Relaxed structures from a DFT study of one Ne atom in amorphous SiO2 of ordinary density, built by bond switching

They can include metastable forms, forms that only their symmetry keeps from distorting, and reference structures, such as a clean host or a free molecule. Many lattices were held, and may come from another functional. Learned potentials proposed many of the starting structures, and made any amorphous part.

A cell of the film with one added Ne (1 Ne, 72 O and 36 Si atoms), relaxed in r2SCAN+rVV10:
109
Lattice="11.6134 0.1651 0.2211 0.1657 11.8812 -0.0289 0.2211 -0.0281 11.6669" pbc="T T T"
Si 5.774 10.82 0.433
O 10.472 6.23 0.655
Si 11.584 2.896 1.01
Si 1.084 9.682 0.96
Si 9.502 5.047 1.13
O 11.626 8.64 1.053
O 7.188 11.146 1.131
O 4.484 2.279 1.246
O 11.267 1.344 1.287
O 1.378 3.139 1.482
O 2.454 9.07 1.502
O 6.421 4.357 1.56
O 4.762 10.294 1.561
O 10.418 3.822 1.656
O 9.654 11.399 1.883
O 0.57 10.755 2.043
Si 10.89 0.185 2.337
O 8.564 5.644 2.319
Si 8.131 11.683 2.307
Si 3.739 9.377 2.408
O 7.778 1.402 2.553
O 4.332 7.897 2.703
Si 4.235 2.113 2.82
Si 7.171 4.994 2.85
O 3.4 0.744 3.043
Si 1.733 3.564 3.007
O 1.49 5.143 3.177
O 3.302 3.335 3.314
O 6.175 6.052 3.527
O 6.58 8.633 3.54
O 5.566 2.067 3.732
O 11.518 7.351 3.75
O 7.794 10.919 3.706
O 10.815 0.778 3.835
Si 7.177 2.203 3.833
Si 5.481 7.486 3.76
O 9.145 8.658 3.84
O 3.366 10.175 3.795
O 7.542 3.776 3.85
O 0.816 2.661 4.002
Si 1.036 6.248 4.245
Si 7.772 9.407 4.27
Si 3.19 11.717 4.301
Si 0.291 1.255 4.628
Si 10.181 7.708 4.599
O 1.516 0.202 4.809
O 2.248 7.171 4.778
O 7.852 1.524 5.126
O 9.526 6.281 5.103
O 4.838 7.532 5.24
O 4.02 0.245 5.536
O 0.355 5.458 5.5
Si 3.395 7.291 5.918
O 10.681 8.492 5.934
O 7.486 9.322 5.86
Ne 2.23 3.109 6.184
O 11.149 1.669 6.252
Si 10.427 5.526 6.25
O 10.007 4.024 6.547
Si 7.67 1.149 6.685
O 3.426 5.852 6.671
Si 4.819 0.382 6.93
O 3.119 8.537 6.938
O 6.086 1.418 6.955
O 8.11 11.485 7.07
Si 10.251 2.587 7.243
Si 7.106 10.207 7.162
O 5.585 10.781 7.17
O 8.769 1.99 7.516
Si 10.842 7.983 7.458
O 10.319 6.447 7.587
O 0.778 7.845 7.658
O 4.169 3.607 7.957
O 3.84 0.948 8.084
Si 3.888 5.192 8.063
Si 2.051 8.695 8.155
O 9.967 8.981 8.36
O 7.221 9.332 8.497
O 11.037 2.72 8.641
O 5.221 5.977 8.568
O 1.586 10.201 8.552
Si 3.598 2.365 8.839
O 2.015 2.605 8.956
O 2.737 5.443 9.194
Si 0.57 2.152 9.479
O 2.668 8.065 9.506
O 0.636 0.562 9.713
Si 0.841 10.86 9.851
Si 7.217 8.889 10.042
Si 10.15 9.14 9.957
Si 5.652 6.235 10.113
O 6.803 7.345 10.165
O 10.914 10.529 10.23
O 4.299 2.369 10.295
Si 2.801 6.65 10.283
O 11.067 7.876 10.396
O 6.283 4.887 10.688
O 8.702 9.113 10.654
O 0.251 2.92 10.864
O 4.292 6.618 10.947
O 6.167 9.705 10.935
O 1.59 10.398 11.21
O 6.771 2.475 11.344
O 1.566 6.498 11.31
O 5.302 0.232 11.376
Si 5.271 1.834 11.466
O 8.724 4.411 11.646
Si 7.145 4.014 11.713
Si 11.707 7.309 11.771

A cell of the film with one added Ne (1 Ne, 72 O and 36 Si atoms), relaxed in r2SCAN+rVV10:
109
Lattice="11.6134 0.1651 0.2211 0.1657 11.8812 -0.0289 0.2211 -0.0281 11.6669" pbc="T T T"
Si 5.819 10.8 0.407
O 10.491 6.229 0.607
Si 1.107 9.671 0.943
Si 11.592 2.86 1.006
Si 9.521 5.044 1.081
O 11.646 8.629 1.059
O 7.23 11.124 1.117
O 11.21 1.314 1.233
O 4.495 2.23 1.185
O 6.438 4.342 1.509
O 2.484 9.065 1.471
O 4.79 10.3 1.533
O 1.361 3.04 1.553
O 10.437 3.822 1.613
O 9.693 11.341 1.943
O 0.62 10.766 2.02
Si 10.921 0.177 2.333
O 8.578 5.637 2.268
Si 8.161 11.653 2.308
Si 3.771 9.37 2.372
O 7.831 1.378 2.528
O 4.352 7.883 2.659
Si 4.259 2.093 2.765
Si 7.187 4.981 2.8
O 3.389 0.75 3.02
Si 1.777 3.537 3.04
O 1.502 5.115 3.165
O 3.366 3.347 3.256
O 6.193 6.04 3.479
O 6.573 8.628 3.53
O 5.598 2.028 3.664
O 11.518 7.322 3.71
Si 5.488 7.465 3.727
O 7.791 10.903 3.707
O 10.902 0.833 3.807
Si 7.204 2.188 3.79
O 7.557 3.764 3.799
O 9.136 8.622 3.798
O 3.403 10.163 3.763
O 0.952 2.666 4.141
Si 1.04 6.234 4.216
Si 7.777 9.384 4.255
Si 3.22 11.7 4.274
Si 10.178 7.677 4.556
Si 0.358 1.243 4.66
O 2.249 7.167 4.731
O 1.552 0.152 4.826
O 7.869 1.528 5.098
O 9.534 6.244 5.059
O 4.839 7.492 5.203
O 4.076 0.23 5.485
O 0.363 5.463 5.485
O 7.514 9.285 5.849
Si 3.39 7.279 5.878
O 10.671 8.48 5.884
Si 10.433 5.509 6.223
O 11.176 1.629 6.268
O 10.053 4.002 6.549
O 3.395 5.848 6.648
Si 7.69 1.14 6.654
Si 4.847 0.359 6.893
O 6.108 1.402 6.937
O 3.117 8.535 6.888
O 8.137 11.472 7.018
Si 7.138 10.194 7.136
O 5.613 10.76 7.136
Si 10.274 2.559 7.245
Si 10.84 7.978 7.41
O 8.781 1.98 7.494
O 10.281 6.455 7.536
O 0.78 7.812 7.599
O 4.142 3.577 7.87
O 3.846 0.915 8.031
Si 3.882 5.164 8.019
Si 2.047 8.668 8.107
O 9.997 8.983 8.333
O 5.229 5.934 8.511
O 7.259 9.351 8.487
O 1.572 10.165 8.519
O 11.029 2.67 8.662
Si 3.604 2.336 8.776
O 2.021 2.582 8.892
O 2.764 5.404 9.186
O 2.68 8.03 9.446
Si 0.599 2.121 9.469
Ne 11.596 5.264 9.519
O 0.688 0.535 9.701
Si 0.851 10.833 9.826
Si 10.178 9.136 9.93
Si 7.25 8.862 10.016
Si 5.672 6.212 10.05
O 6.829 7.317 10.082
O 4.327 2.337 10.226
O 10.912 10.541 10.208
Si 2.827 6.634 10.251
O 11.131 7.902 10.374
O 6.303 4.868 10.635
O 8.735 9.064 10.634
O 0.336 2.888 10.865
O 4.326 6.618 10.895
O 6.208 9.655 10.937
O 1.6 10.356 11.177
O 5.365 0.202 11.316
O 6.793 2.461 11.295
O 1.604 6.505 11.299
Si 5.299 1.805 11.404
O 8.745 4.403 11.597
Si 7.166 4 11.662
Si 11.741 7.312 11.754

A cell of the film with one added Ne (1 Ne, 72 O and 36 Si atoms), relaxed in r2SCAN+rVV10:
109
Lattice="12.2998 -0.1893 0.2126 -0.1886 11.4573 0.0332 0.2144 0.0324 11.7593" pbc="T T T"
Si 1.787 5.145 0.375
O 5.409 11.359 0.371
O 2.46 6.602 0.57
O 6.72 9.048 0.634
O 8.171 -0.059 0.704
Si 9.784 -0.101 0.725
O 10.014 9.825 0.969
O 0.33 5.037 1.116
Si 6.119 7.597 1.07
Si 10.548 8.325 1.149
Si 6.62 10.609 1.105
O 2.798 4.1 1.155
O 4.614 7.793 1.614
Si 1.151 9.282 1.577
O 10.379 0.76 1.921
Si 3.164 7.174 1.922
O 11.993 8.395 1.875
O 9.567 7.517 2.133
O 1.211 10.804 2.148
O 7.014 6.999 2.276
O 2.213 8.386 2.416
O 6.274 10.661 2.68
O 11.311 3.009 2.783
Si 2.885 4.345 2.777
Si 12.263 4.297 2.82
O 3.285 5.922 2.972
Si 8.294 7.518 3.125
Si 10.947 1.497 3.214
O 1.371 4.078 3.307
Si 1.273 0.035 3.587
O 3.794 3.32 3.627
O 11.601 5.449 3.738
O 8.018 9.01 3.717
O 12.223 0.73 3.831
O 2.502 1.021 3.967
Si 6.864 10.092 4.072
O 9.774 1.498 4.296
O 8.555 6.536 4.365
O 1.016 10.246 4.639
Si 3.232 2.253 4.737
O 0.625 7.599 4.668
O 5.659 9.363 4.888
O 7.526 11.339 4.851
O 3.029 8.511 5.139
Si 8.531 1.205 5.25
Si 12.042 6.096 5.163
O 7.604 2.551 5.269
Si 1.431 8.841 5.306
O 4.501 1.695 5.594
O 2.209 3.017 5.739
O 0.609 5.213 5.803
Si 4.329 9.216 5.804
Si 9.099 6.302 5.866
O 10.698 6.532 5.954
Ne 10.311 9.781 6.029
O 8.824 4.747 6.222
O 3.784 10.682 6.181
Si 7.609 3.702 6.415
O 6.247 4.546 6.535
Si 1.137 3.897 6.563
Si 4.633 0.556 6.747
O 9.132 1.008 6.746
O 0.973 8.984 6.849
O 8.339 7.325 6.873
O 6.167 0.219 7.21
O 12.159 2.761 7.166
O 4.701 8.429 7.172
O 4.306 5.858 7.479
O 7.736 2.946 7.848
Si 5.378 4.736 7.886
O 7.681 9.675 7.936
O 3.747 0.97 8.034
O 1.821 4.354 7.967
Si 4.028 7.302 8.131
Si 8.754 1.731 8.154
O 4.675 3.355 8.249
Si 8.28 8.188 8.243
O 2.446 7.397 8.277
Si 1.277 8.488 8.345
Si 6.821 10.949 8.455
Si 11.63 2.241 8.607
O 11.96 0.669 8.801
O 10.047 2.416 8.809
O 9.741 8.12 8.913
O 8.043 0.59 9.051
Si 4.048 2.159 9.096
O 6.178 5.236 9.221
O 12.294 7.581 9.233
O 1.81 9.758 9.184
O 7.327 7.554 9.356
Si 1.611 3.8 9.472
O 4.723 7.385 9.597
O 5.767 10.571 9.629
O 2.667 2.61 9.784
O 12.392 3.059 9.788
Si 10.991 8.266 9.904
Si 6.142 6.681 9.967
O 11.288 9.835 9.963
Si 11.854 -0.103 10.216
O 5.124 1.604 10.171
O 1.858 4.948 10.563
Si 1.961 10.452 10.627
Si 5.139 0.052 10.653
O 0.995 0.131 10.752
O 3.421 11.063 10.784
O 10.664 0.513 11.126
O 10.784 7.694 11.415
O 6.325 6.613 11.568
O 1.758 9.342 11.774

A cell of the film with one added Ne (1 Ne, 72 O and 36 Si atoms), relaxed in r2SCAN+rVV10:
109
Lattice="12.2998 -0.1893 0.2126 -0.1886 11.4573 0.0332 0.2144 0.0324 11.7593" pbc="T T T"
Si 1.786 5.142 0.371
O 5.408 11.361 0.369
O 2.46 6.598 0.567
O 6.715 9.047 0.632
O 8.171 -0.064 0.703
Si 9.783 -0.105 0.723
Ne 5.842 3.48 0.854
O 10.012 9.821 0.965
O 0.329 5.035 1.113
Si 6.116 7.596 1.069
Si 10.546 8.32 1.146
Si 6.618 10.608 1.103
O 2.796 4.096 1.15
O 4.611 7.793 1.612
Si 1.15 9.277 1.575
O 10.381 0.754 1.92
Si 3.163 7.17 1.919
O 11.991 8.392 1.871
O 9.565 7.513 2.13
O 1.211 10.799 2.146
O 7.012 6.995 2.273
O 2.21 8.379 2.416
O 6.269 10.661 2.677
O 11.311 3.006 2.779
Si 2.885 4.34 2.773
Si 12.262 4.294 2.816
O 3.286 5.917 2.968
Si 8.292 7.515 3.122
Si 10.947 1.494 3.211
O 1.371 4.076 3.304
Si 1.272 0.031 3.585
O 3.794 3.314 3.622
O 11.6 5.446 3.734
O 8.015 9.008 3.711
O 12.224 0.728 3.829
O 2.503 1.015 3.965
Si 6.861 10.091 4.067
O 9.773 1.497 4.292
O 8.552 6.534 4.363
O 1.012 10.242 4.637
Si 3.233 2.248 4.733
O 0.626 7.593 4.667
O 7.523 11.338 4.846
O 5.657 9.359 4.884
O 3.028 8.507 5.134
Si 8.53 1.202 5.246
Si 12.04 6.09 5.16
O 7.601 2.548 5.268
Si 1.43 8.836 5.303
O 4.502 1.691 5.592
O 2.21 3.014 5.734
O 0.605 5.205 5.799
Si 4.328 9.212 5.799
Si 9.097 6.298 5.863
O 10.696 6.527 5.951
O 8.823 4.743 6.219
O 3.783 10.679 6.176
Si 7.607 3.698 6.414
O 6.247 4.543 6.537
Si 1.136 3.891 6.56
Si 4.631 0.551 6.744
O 9.13 1.001 6.741
O 0.975 8.978 6.848
O 8.338 7.32 6.871
O 6.165 0.212 7.208
O 12.161 2.752 7.163
O 4.7 8.427 7.168
O 4.305 5.856 7.478
O 7.735 2.94 7.846
Si 5.374 4.731 7.886
O 7.676 9.666 7.938
O 3.745 0.964 8.032
O 1.819 4.35 7.963
Si 4.029 7.3 8.129
Si 8.753 1.725 8.151
O 4.669 3.35 8.242
Si 8.28 8.18 8.243
O 2.447 7.394 8.28
Si 1.278 8.485 8.345
Si 6.819 10.943 8.454
Si 11.631 2.234 8.605
O 11.964 0.664 8.803
O 10.048 2.408 8.805
O 9.742 8.118 8.91
O 8.043 0.584 9.048
Si 4.045 2.155 9.092
O 6.169 5.226 9.226
O 12.294 7.577 9.233
O 1.809 9.756 9.183
O 7.332 7.537 9.355
Si 1.609 3.798 9.469
O 4.727 7.386 9.593
O 5.765 10.568 9.628
O 2.663 2.606 9.78
O 12.39 3.058 9.784
Si 10.991 8.263 9.903
Si 6.141 6.673 9.967
O 11.288 9.831 9.966
Si 11.855 -0.107 10.217
O 5.122 1.602 10.167
O 1.857 4.945 10.559
Si 1.96 10.448 10.627
Si 5.138 0.052 10.651
O 0.994 0.126 10.757
O 3.419 11.061 10.782
O 10.663 0.51 11.124
O 10.782 7.688 11.413
O 6.321 6.609 11.568
O 1.762 9.336 11.773

A cell of the film with one added Ne (1 Ne, 72 O and 36 Si atoms), relaxed in r2SCAN+rVV10:
109
Lattice="12.2998 -0.1893 0.2126 -0.1886 11.4573 0.0332 0.2144 0.0324 11.7593" pbc="T T T"
Si 1.785 5.145 0.371
O 5.404 11.358 0.37
O 2.459 6.6 0.567
O 6.714 9.047 0.634
O 8.166 -0.061 0.701
Si 9.778 -0.103 0.726
O 10.008 9.823 0.968
O 0.327 5.038 1.111
Si 6.114 7.596 1.071
Si 10.543 8.322 1.148
Si 6.615 10.608 1.104
O 2.794 4.098 1.151
O 4.609 7.791 1.617
Si 1.147 9.279 1.575
O 10.369 0.757 1.924
Si 3.16 7.171 1.921
O 11.988 8.394 1.872
O 9.563 7.517 2.135
O 1.208 10.802 2.146
O 7.01 6.998 2.276
O 2.207 8.382 2.415
O 6.269 10.663 2.679
O 11.303 3.01 2.773
Si 2.878 4.341 2.773
Si 12.257 4.297 2.813
O 3.278 5.918 2.97
Si 8.289 7.518 3.125
Si 10.943 1.499 3.212
O 1.364 4.073 3.301
Si 1.269 0.033 3.584
O 3.787 3.316 3.623
O 11.598 5.449 3.733
O 8.013 9.01 3.715
O 12.223 0.734 3.825
O 2.501 1.014 3.965
Si 6.86 10.095 4.07
O 9.774 1.503 4.299
O 8.548 6.537 4.367
O 1.005 10.244 4.637
Si 3.228 2.249 4.734
O 0.625 7.594 4.667
O 7.524 11.342 4.848
O 5.655 9.366 4.887
O 3.025 8.514 5.133
Si 8.53 1.206 5.25
Si 12.038 6.092 5.159
O 7.601 2.551 5.271
Si 1.427 8.839 5.303
O 4.498 1.694 5.593
O 2.203 3.012 5.734
O 0.601 5.206 5.798
Si 4.325 9.217 5.801
Si 9.095 6.301 5.866
O 10.694 6.53 5.951
O 8.822 4.747 6.222
O 3.779 10.682 6.181
Si 7.606 3.701 6.417
O 6.245 4.545 6.537
Si 1.131 3.891 6.561
Si 4.629 0.555 6.746
O 9.128 1.006 6.747
O 0.971 8.98 6.848
O 8.336 7.322 6.876
O 6.163 0.216 7.209
O 12.155 2.755 7.165
O 4.697 8.428 7.168
O 4.302 5.857 7.48
O 7.734 2.946 7.851
Si 5.374 4.735 7.888
O 7.677 9.671 7.939
O 3.743 0.97 8.033
O 1.817 4.351 7.963
Si 4.026 7.302 8.13
Si 8.75 1.73 8.156
O 4.672 3.354 8.249
Si 8.279 8.185 8.246
O 2.444 7.398 8.28
Si 1.275 8.488 8.345
Si 6.817 10.947 8.455
Si 11.627 2.237 8.609
O 11.957 0.666 8.805
O 10.045 2.412 8.812
O 9.741 8.119 8.911
O 8.038 0.588 9.051
Si 4.045 2.158 9.095
O 6.174 5.234 9.223
O 12.293 7.581 9.236
O 1.805 9.761 9.182
O 7.331 7.548 9.361
Si 1.608 3.8 9.469
O 4.725 7.388 9.593
O 5.763 10.57 9.628
O 2.663 2.61 9.782
O 12.39 3.059 9.787
Si 10.988 8.265 9.907
Si 6.14 6.679 9.968
O 11.284 9.833 9.971
Si 11.851 -0.104 10.22
O 5.12 1.603 10.17
O 1.855 4.949 10.558
Si 1.957 10.451 10.627
Si 5.135 0.052 10.652
O 0.992 0.129 10.757
O 3.416 11.062 10.783
O 10.66 0.515 11.129
O 10.778 7.689 11.416
Ne 10.11 4.232 11.542
O 6.318 6.612 11.569
O 1.757 9.338 11.772

A cell of the film with one added Ne (1 Ne, 72 O and 36 Si atoms), relaxed in r2SCAN+rVV10:
109
Lattice="12.2998 -0.1893 0.2126 -0.1886 11.4573 0.0332 0.2144 0.0324 11.7593" pbc="T T T"
Si 1.787 5.144 0.371
O 5.404 11.362 0.369
O 2.461 6.6 0.566
O 6.715 9.05 0.631
O 8.164 -0.055 0.704
Si 9.776 -0.102 0.727
O 10 9.822 0.964
O 0.33 5.038 1.112
Si 6.116 7.599 1.07
Si 10.542 8.325 1.147
Si 6.615 10.61 1.103
O 2.797 4.098 1.151
O 4.611 7.794 1.614
Si 1.149 9.282 1.573
O 10.373 0.75 1.929
Si 3.162 7.173 1.919
O 11.988 8.402 1.87
O 9.566 7.515 2.134
O 1.214 10.804 2.145
O 7.012 7.003 2.276
O 2.207 8.382 2.413
O 6.267 10.659 2.678
O 11.311 3.006 2.773
Si 2.882 4.343 2.773
Si 12.261 4.295 2.814
O 3.282 5.92 2.969
Si 8.292 7.52 3.125
Si 10.947 1.497 3.214
O 1.369 4.076 3.303
Si 1.273 0.033 3.584
O 3.791 3.317 3.623
O 11.599 5.446 3.734
O 8.018 9.013 3.715
O 12.225 0.731 3.829
O 2.504 1.016 3.966
Si 6.862 10.095 4.069
O 9.777 1.506 4.3
O 8.55 6.537 4.365
O 1.012 10.242 4.635
Si 3.231 2.251 4.734
O 0.628 7.592 4.666
O 7.525 11.345 4.843
O 5.66 9.365 4.889
O 3.03 8.511 5.133
Si 8.53 1.208 5.248
Si 12.04 6.092 5.159
O 7.601 2.553 5.268
Si 1.431 8.837 5.302
O 4.501 1.695 5.592
O 2.207 3.014 5.735
O 0.602 5.206 5.799
Si 4.328 9.216 5.801
Si 9.097 6.302 5.865
O 10.696 6.531 5.949
O 8.823 4.747 6.223
O 3.781 10.682 6.178
Si 7.606 3.702 6.415
O 6.245 4.547 6.537
Si 1.134 3.892 6.561
Si 4.63 0.555 6.744
O 9.126 1.006 6.745
O 0.976 8.978 6.846
O 8.338 7.323 6.874
O 6.164 0.215 7.207
O 12.158 2.754 7.165
O 4.699 8.431 7.171
O 4.304 5.86 7.483
O 7.731 2.944 7.847
Si 5.376 4.736 7.888
O 7.675 9.67 7.937
O 3.744 0.97 8.031
O 1.817 4.353 7.963
Si 4.029 7.305 8.134
Si 8.749 1.73 8.154
O 4.67 3.356 8.248
Si 8.28 8.186 8.244
O 2.447 7.402 8.286
Si 1.277 8.491 8.345
Si 6.817 10.946 8.454
Si 11.627 2.239 8.608
O 11.957 0.668 8.807
O 10.044 2.414 8.807
O 9.742 8.124 8.91
O 8.039 0.586 9.049
Si 4.044 2.159 9.093
O 6.175 5.233 9.224
O 12.293 7.585 9.234
O 1.803 9.766 9.181
O 7.333 7.547 9.359
Si 1.607 3.8 9.469
O 4.728 7.388 9.597
O 5.762 10.571 9.627
O 2.66 2.608 9.779
O 12.387 3.063 9.786
Si 10.989 8.268 9.906
Si 6.144 6.678 9.969
O 11.283 9.837 9.973
Si 11.85 -0.101 10.223
O 5.119 1.605 10.168
O 1.857 4.947 10.559
Si 1.956 10.455 10.626
Si 5.135 0.054 10.65
O 0.99 0.132 10.76
O 3.416 11.066 10.781
O 10.659 0.518 11.131
Ne 7.802 2.931 11.053
O 10.779 7.69 11.414
O 6.323 6.612 11.57
O 1.759 9.34 11.771

A cell of the film with one added Ne (1 Ne, 72 O and 36 Si atoms), relaxed in r2SCAN+rVV10:
109
Lattice="12.2998 -0.1893 0.2126 -0.1886 11.4573 0.0332 0.2144 0.0324 11.7593" pbc="T T T"
Si 1.772 5.157 0.383
O 5.407 11.359 0.357
O 2.436 6.618 0.58
O 6.711 9.046 0.625
O 8.172 -0.07 0.695
Si 9.786 -0.083 0.702
Ne 0.973 2.03 0.826
O 10.05 9.857 0.979
O 0.315 5.041 1.123
Si 6.105 7.596 1.061
Si 10.546 8.342 1.147
Si 6.616 10.607 1.094
O 2.799 4.127 1.161
O 4.603 7.797 1.613
Si 1.144 9.286 1.582
O 10.381 0.826 1.863
Si 3.152 7.186 1.928
O 11.992 8.385 1.872
O 9.552 7.544 2.124
O 1.194 10.809 2.151
O 7.007 6.994 2.26
O 2.21 8.401 2.428
O 6.261 10.664 2.667
O 11.268 3.046 2.825
Si 12.246 4.314 2.831
Si 2.873 4.361 2.784
O 3.269 5.938 2.984
Si 8.279 7.523 3.115
Si 10.92 1.516 3.194
O 1.357 4.084 3.306
Si 1.249 0.055 3.582
O 3.782 3.336 3.632
O 11.596 5.478 3.741
O 7.989 9.008 3.715
O 12.199 0.747 3.806
O 2.477 1.044 3.961
Si 6.832 10.09 4.064
O 9.732 1.456 4.258
O 8.55 6.54 4.352
O 0.989 10.277 4.648
Si 3.215 2.268 4.738
O 0.59 7.63 4.671
O 5.622 9.36 4.87
O 7.482 11.332 4.858
O 2.992 8.526 5.144
Si 8.504 1.194 5.236
Si 12.026 6.117 5.17
O 7.587 2.547 5.254
Si 1.399 8.868 5.312
O 4.482 1.702 5.593
O 2.198 3.037 5.742
O 0.605 5.24 5.807
Si 4.301 9.221 5.799
Si 9.08 6.302 5.858
O 10.677 6.535 5.964
O 8.808 4.744 6.204
O 3.766 10.69 6.18
Si 7.594 3.697 6.399
O 6.232 4.54 6.521
Si 1.126 3.919 6.566
Si 4.614 0.563 6.745
O 9.12 1.009 6.728
O 8.306 7.316 6.865
O 0.937 9.004 6.856
O 6.149 0.224 7.207
O 12.143 2.787 7.159
O 4.676 8.43 7.164
O 4.293 5.854 7.454
O 7.724 2.944 7.834
Si 5.364 4.734 7.871
O 7.671 9.677 7.922
O 3.726 0.975 8.033
O 1.806 4.363 7.976
Si 8.743 1.73 8.139
Si 3.999 7.292 8.109
O 4.66 3.356 8.242
O 2.413 7.372 8.231
Si 8.252 8.183 8.234
Si 1.256 8.472 8.337
Si 6.809 10.95 8.444
Si 11.619 2.247 8.595
O 11.955 0.674 8.769
O 10.036 2.415 8.796
O 9.71 8.088 8.909
O 8.033 0.589 9.037
Si 4.034 2.163 9.094
O 6.16 5.24 9.206
O 12.273 7.565 9.229
O 1.823 9.717 9.188
O 7.281 7.571 9.343
Si 1.596 3.804 9.479
O 4.679 7.371 9.583
O 5.756 10.57 9.619
O 2.658 2.619 9.791
O 12.379 3.055 9.785
Si 10.967 8.26 9.888
O 11.259 9.831 9.901
Si 6.107 6.684 9.954
Si 11.839 -0.115 10.173
O 5.114 1.605 10.163
Si 5.13 0.053 10.642
O 1.836 4.951 10.572
Si 1.957 10.437 10.618
O 0.976 0.101 10.713
O 3.408 11.069 10.776
O 10.649 0.504 11.083
O 10.767 7.718 11.41
O 6.295 6.616 11.555
O 1.76 9.345 11.782

A cell of the film with one added Ne (1 Ne, 72 O and 36 Si atoms), relaxed in r2SCAN+rVV10:
109
Lattice="12.2998 -0.1893 0.2126 -0.1886 11.4573 0.0332 0.2144 0.0324 11.7593" pbc="T T T"
Si 1.789 5.135 0.381
O 5.438 11.351 0.365
O 2.463 6.591 0.576
O 6.741 9.035 0.632
O 8.199 -0.075 0.724
Si 9.812 -0.106 0.719
O 10.057 9.826 0.98
O 0.333 5.027 1.125
Si 6.135 7.586 1.07
Si 6.641 10.595 1.106
O 2.803 4.09 1.156
Si 10.565 8.316 1.152
O 4.626 7.786 1.603
Si 1.166 9.266 1.588
O 10.432 0.781 1.883
Si 3.18 7.164 1.921
O 12.013 8.366 1.873
O 9.575 7.516 2.134
O 1.215 10.786 2.166
O 7.024 6.991 2.281
O 2.231 8.373 2.427
Si -0.026 4.487 2.622
O 6.277 10.642 2.678
O 11.319 3.013 2.821
Si 2.899 4.337 2.777
O 3.313 5.91 2.968
Si 8.305 7.511 3.128
Si 10.959 1.49 3.208
O 1.386 4.084 3.316
Si 1.278 0.027 3.6
O 3.807 3.306 3.622
O 11.613 5.454 3.746
O 8.025 9.001 3.724
O 12.229 0.721 3.838
O 2.509 1.014 3.973
Si 6.863 10.077 4.073
O 9.761 1.454 4.261
O 8.571 6.528 4.366
Si 3.246 2.246 4.737
O 0.63 7.599 4.678
O 1.022 10.246 4.663
O 5.659 9.343 4.886
O 7.511 11.326 4.858
Si 8.532 1.187 5.239
Si 12.051 6.094 5.174
O 3.032 8.502 5.154
O 7.616 2.54 5.261
Si 1.436 8.837 5.323
O 4.516 1.687 5.594
O 2.23 3.019 5.739
O 0.621 5.21 5.81
Si 4.335 9.206 5.811
Si 9.11 6.289 5.868
O 10.707 6.525 5.966
O 8.841 4.731 6.215
O 3.795 10.676 6.182
Si 7.624 3.687 6.409
O 6.265 4.534 6.532
Si 1.154 3.892 6.566
Si 4.645 0.549 6.747
O 9.148 0.995 6.731
O 8.342 7.304 6.879
O 0.978 8.97 6.867
O 6.178 0.208 7.211
O 12.179 2.749 7.161
O 4.711 8.426 7.181
O 4.328 5.852 7.477
O 7.753 2.929 7.84
Si 5.398 4.728 7.885
O 7.694 9.659 7.932
O 3.759 0.966 8.035
O 1.834 4.346 7.972
Si 8.772 1.714 8.143
Si 4.044 7.291 8.136
Si 8.294 8.173 8.245
O 4.694 3.349 8.25
O 2.461 7.377 8.282
Si 1.292 8.468 8.36
Si 6.835 10.935 8.452
Si 11.65 2.221 8.6
O 11.982 0.649 8.79
O 10.067 2.396 8.799
O 9.759 8.104 8.905
O 8.062 0.574 9.042
Si 4.067 2.153 9.097
O 6.201 5.228 9.218
O 12.311 7.555 9.249
O 1.833 9.734 9.198
O 7.346 7.548 9.367
Si 1.624 3.789 9.476
O 4.739 7.371 9.601
O 5.782 10.559 9.626
O 2.688 2.608 9.79
O 12.409 3.037 9.784
Si 11.004 8.249 9.904
Si 6.16 6.669 9.97
O 11.311 9.815 9.954
Si 11.871 -0.121 10.205
O 5.144 1.595 10.168
O 1.855 4.937 10.569
Si 1.979 10.442 10.635
Si 5.159 0.044 10.651
O 1.008 0.116 10.75
O 3.438 11.06 10.787
O 10.668 0.491 11.101
O 10.783 7.685 11.417
O 6.342 6.597 11.571
Ne 10.186 3.559 11.821
O 1.783 9.338 11.788
